Relaxed crystal structures

Na4Al3Si3O12Cl (P-43n), relaxed in r2SCAN:
{"group": "P-43n", "cell": {"a": 8.868}, "sites": [["Na", "8e", 0.1772, 0.1772, 0.1772], ["Al", "6c", 0.25, 0.5, 0], ["Si", "6d", 0.25, 0, 0.5], ["O", "24i", 0.064, 0.3612, 0.649], ["Cl", "2a", 0, 0, 0]]}

Ag4Al3Si3O12Cl (P-43n), relaxed in r2SCAN:
{"group": "P-43n", "cell": {"a": 8.885}, "sites": [["Ag", "8e", 0.1658, 0.1658, 0.1658], ["Al", "6c", 0.25, 0.5, 0], ["Si", "6d", 0.25, 0, 0.5], ["O", "24i", 0.064, 0.3624, 0.648], ["Cl", "2a", 0, 0, 0]]}

Na4Al3Si3O12I (P-43n), relaxed in r2SCAN:
{"group": "P-43n", "cell": {"a": 9.005}, "sites": [["Na", "8e", 0.1991, 0.1991, 0.1991], ["Al", "6c", 0.25, 0.5, 0], ["Si", "6d", 0.25, 0, 0.5], ["O", "24i", 0.0521, 0.3584, 0.6515], ["I", "2a", 0, 0, 0]]}

Tl4Al3Si3O12Cl (P-43n), relaxed in r2SCAN:
{"group": "P-43n", "cell": {"a": 9.381}, "sites": [["Tl", "8e", 0.1846, 0.1846, 0.1846], ["Al", "6c", 0.25, 0.5, 0], ["Si", "6d", 0.25, 0, 0.5], ["O", "24i", 0.0115, 0.3575, 0.652], ["Cl", "2a", 0, 0, 0]]}

Tl4Al3Ge3O12Cl (P-43n), relaxed in r2SCAN:
{"group": "P-43n", "cell": {"a": 9.598}, "sites": [["Tl", "8e", 0.1829, 0.1829, 0.1829], ["Al", "6c", 0.25, 0.5, 0], ["Ge", "6d", 0.25, 0, 0.5], ["O", "24i", 0.0247, 0.3507, 0.65], ["Cl", "2a", 0, 0, 0]]}

Tl4Al3Ge3O12I (P-43n), relaxed in r2SCAN:
{"group": "P-43n", "cell": {"a": 9.677}, "sites": [["Tl", "8e", 0.2002, 0.2002, 0.2002], ["Al", "6c", 0.25, 0.5, 0], ["Ge", "6d", 0.25, 0, 0.5], ["O", "24i", 0.013, 0.3509, 0.6498], ["I", "2a", 0, 0, 0]]}

Tl4Al3Ge3O12Br (P-43n), relaxed in r2SCAN:
{"group": "P-43n", "cell": {"a": 9.633}, "sites": [["Tl", "8e", 0.1897, 0.1897, 0.1897], ["Al", "6c", 0.25, 0.5, 0], ["Ge", "6d", 0.25, 0, 0.5], ["O", "24i", 0.0195, 0.3506, 0.6501], ["Br", "2a", 0, 0, 0]]}

Tl4Al3Ge3O12Cl (P63), relaxed in r2SCAN:
{"group": "P6_3", "cell": {"a": 13.169, "c": 5.492}, "sites": [["Tl", "2b", "1/3", "2/3", 0.6], ["Tl", "6c", 0.1225, 0.2424, 0.3882], ["Al", "6c", 0.0786, 0.4123, 0.8404], ["Ge", "6c", 0.3335, 0.4101, 0.8386], ["O", "6c", 0.1994, 0.3973, 0.7519], ["O", "6c", 0.0954, 0.5486, 0.7918], ["O", "6c", 0.0323, 0.3462, 0.1298], ["O", "6c", 0.3156, 0.3464, 0.1281], ["Cl", "2b", "1/3", "2/3", 0.103]]}

Tl4Al3Ge3O12Cl (P3), relaxed in r2SCAN:
{"group": "P3", "cell": {"a": 13.224, "c": 5.439}, "sites": [["Tl", "1b", "1/3", "2/3", 0.6], ["Tl", "1c", "2/3", "1/3", 0.116], ["Tl", "3d", 0.1316, 0.2632, 0.3919], ["Tl", "3d", 0.8808, 0.7648, 0.9202], ["Al", "3d", 0.0788, 0.4176, 0.8736], ["Al", "3d", 0.9163, 0.5819, 0.3876], ["Ge", "3d", 0.3364, 0.4143, 0.8702], ["Ge", "3d", 0.6647, 0.5808, 0.3887], ["O", "3d", 0.1965, 0.3934, 0.8183], ["O", "3d", 0.799, 0.5994, 0.2927], ["O", "3d", 0.0987, 0.551, 0.7763], ["O", "3d", 0.862, 0.4312, 0.3983], ["O", "3d", 0.0275, 0.3744, 0.1734], ["O", "3d", 0.9686, 0.6572, 0.6693], ["O", "3d", 0.3446, 0.372, 0.1693], ["O", "3d", 0.6853, 0.6531, 0.6711], ["Cl", "1b", "1/3", "2/3", 0.1027], ["Cl", "1a", 0, 0, 0.5663]]}

Tl4Al3Ge3O12Cl (P21), relaxed in r2SCAN:
{"group": "P2_1", "cell": {"a": 13.158, "b": 5.48, "c": 13.666, "beta": 121.2}, "sites": [["Tl", "2a", 0.6452, 0.56, 0.3225], ["Tl", "2a", 0.2283, 0.3989, 0.1146], ["Tl", "2a", 0.8765, 0.369, 0.7271], ["Tl", "2a", 0.8758, 0.3687, 0.1486], ["Al", "2a", 0.4192, 0.8657, 0.0839], ["Al", "2a", 0.6652, 0.8639, 0.5865], ["Al", "2a", 0.9119, 0.8538, 0.3438], ["Ge", "2a", 0.4192, 0.866, 0.3342], ["Ge", "2a", 0.9103, 0.8538, 0.5673], ["Ge", "2a", 0.6668, 0.8627, 0.0803], ["O", "2a", 0.4129, 0.8023, 0.2062], ["O", "2a", 0.8091, 0.8119, 0.6127], ["O", "2a", 0.8103, 0.812, 0.1967], ["O", "2a", 0.5703, 0.8341, 0.1309], ["O", "2a", 0.5691, 0.8348, 0.4389], ["O", "2a", 0.8365, 0.8237, 0.4184], ["O", "2a", 0.3574, 0.1497, 0.0246], ["O", "2a", 0.6657, 0.151, 0.6438], ["O", "2a", 0.9778, 0.1385, 0.3637], ["O", "2a", 0.3596, 0.1507, 0.3319], ["O", "2a", 0.9749, 0.1388, 0.6121], ["O", "2a", 0.6651, 0.1501, 0.0242], ["Cl", "2a", 0.9041, 0.4246, 0.952]]}
